Relaxed point defects in CuSc7O12 (R3)

Each is one defect in a periodic cell, named by the atoms that it adds and removes. Nearby atoms may have rearranged, and its site needn't be the most stable one. Unless it was free, the lattice is the bulk crystal's, which may come from another functional.

One O vacancy (Cu4O47Sc28, net moment 6 μB), relaxed in r2SCAN:
79
Lattice="10.582 0 0 -15.8729 9.1642 0 5.291 -3.0547 9.4222" pbc="T T T"
Sc -2.627 1.541 0.34
Sc 2.644 1.517 0.344
Sc -5.288 6.121 0.325
Sc -10.567 6.123 0.371
O 7.104 -0.163 1.125
O -8.671 6.203 1.122
O 1.842 -0.148 1.227
O -0.773 1.717 1.204
O 4.494 1.697 1.241
O -3.692 3.05 1.246
O 1.601 3.054 1.233
O -0.774 4.463 1.231
O -3.43 6.267 1.196
O -11.661 7.646 1.193
O -6.343 7.646 1.167
O -6.052 4.438 1.253
Sc 5.296 -0.018 2.11
Sc 10.532 0.01 2.121
Sc -7.91 4.569 2.112
Sc -2.65 4.604 2.109
Sc -7.952 7.615 2.639
Sc -5.264 3.042 2.75
Sc -0.021 3.076 2.693
Sc -13.235 7.666 2.714
O 8.854 0.039 3.401
O -9.797 7.651 3.385
O 3.721 0.002 3.621
O 0.689 1.389 3.619
O -1.854 3.254 3.603
O 1.117 4.514 3.624
O -4.203 4.59 3.611
O -7.15 5.943 3.59
O -1.877 5.964 3.603
O -4.493 7.861 3.618
O 6.016 1.352 3.666
O 3.499 3.208 3.676
Sc 2.503 1.518 4.38
Sc 7.948 1.501 4.45
Sc -10.55 6.106 4.446
Sc -5.28 6.152 4.471
Cu 5.359 -0.079 4.928
Cu 10.53 -0.001 5
Cu -7.9 4.582 4.974
Cu -2.635 4.608 4.953
O 4.632 -1.635 5.906
O 9.832 -1.607 5.925
O 7.085 0.169 5.904
O -1.043 1.466 5.911
O 1.997 2.921 5.932
O -3.388 2.993 5.904
O -0.855 4.747 5.897
O -6.136 4.792 5.913
O -8.942 6.032 5.894
O -3.661 6.09 5.911
O 2.249 0.311 5.974
Sc 2.757 -1.492 6.709
Sc 7.93 -1.515 6.709
Sc -0.006 3.063 6.673
Sc -5.158 3.285 6.83
Sc -2.625 1.528 7.396
Sc -10.545 6.099 7.407
Sc -5.271 6.252 7.414
Sc 2.556 1.548 7.557
O 11.693 -1.434 8.241
O 6.05 1.72 8.193
O -1.554 3.063 8.226
O 3.759 3.063 8.231
O 0.819 4.402 8.238
O 6.377 -1.538 8.269
O 3.487 -0.117 8.303
O 8.713 -0.143 8.286
O 0.744 1.677 8.278
O -4.496 4.499 8.255
O -7.118 6.298 8.277
O -1.809 6.305 8.258
Sc 5.33 0.009 9.108
Sc -7.913 4.599 9.101
Sc -2.602 4.606 9.074
Sc 10.552 -0.003 9.167
